Relaxed crystal structures

Ba3Al2As4 (Pnma), relaxed in HSEsol:
{"group": "Pnma", "cell": {"a": 7.405, "b": 11.749, "c": 11.781}, "sites": [["Ba", "4c", 0.0929, 0.25, 0.2393], ["Ba", "8d", 0.0805, 0.0769, 0.862], ["Al", "8d", 0.0593, 0.1253, 0.5376], ["As", "4c", 0.3148, 0.25, 0.4724], ["As", "4c", 0.4071, 0.25, 0.8251], ["As", "8d", 0.1589, 0.5593, 0.6136]]}

Ba3Ga2Sb4 (Pnma), relaxed in HSEsol:
{"group": "Pnma", "cell": {"a": 7.807, "b": 12.45, "c": 12.494}, "sites": [["Ba", "4c", 0.0878, 0.25, 0.2513], ["Ba", "8d", 0.092, 0.0721, 0.8641], ["Ga", "8d", 0.0635, 0.1276, 0.5412], ["Sb", "4c", 0.3317, 0.25, 0.4742], ["Sb", "4c", 0.4081, 0.25, 0.8132], ["Sb", "8d", 0.1673, 0.5641, 0.6116]]}

Ba3Ga2As4 (Pnma), relaxed in HSEsol:
{"group": "Pnma", "cell": {"a": 7.366, "b": 11.857, "c": 11.724}, "sites": [["Ba", "4c", 0.0922, 0.25, 0.2438], ["Ba", "8d", 0.0874, 0.0771, 0.8631], ["Ga", "8d", 0.0636, 0.1252, 0.5395], ["As", "4c", 0.3211, 0.25, 0.4746], ["As", "4c", 0.4112, 0.25, 0.822], ["As", "8d", 0.1595, 0.561, 0.6131]]}

Ba3Al2Sb4 (Pnma), relaxed in HSEsol:
{"group": "Pnma", "cell": {"a": 7.854, "b": 12.376, "c": 12.527}, "sites": [["Ba", "4c", 0.0877, 0.25, 0.2487], ["Ba", "8d", 0.0869, 0.0718, 0.8637], ["Al", "8d", 0.0607, 0.1281, 0.5402], ["Sb", "4c", 0.3285, 0.25, 0.4725], ["Sb", "4c", 0.4041, 0.25, 0.8147], ["Sb", "8d", 0.1672, 0.5632, 0.6125]]}

Sr3Al2As4 (Pnma), relaxed in HSEsol:
{"group": "Pnma", "cell": {"a": 7.163, "b": 11.477, "c": 11.295}, "sites": [["Sr", "4c", 0.0848, 0.25, 0.2418], ["Sr", "8d", 0.0676, 0.0817, 0.8609], ["Al", "8d", 0.0563, 0.1247, 0.5382], ["As", "4c", 0.3176, 0.25, 0.468], ["As", "4c", 0.3906, 0.25, 0.8217], ["As", "8d", 0.1718, 0.5603, 0.6185]]}
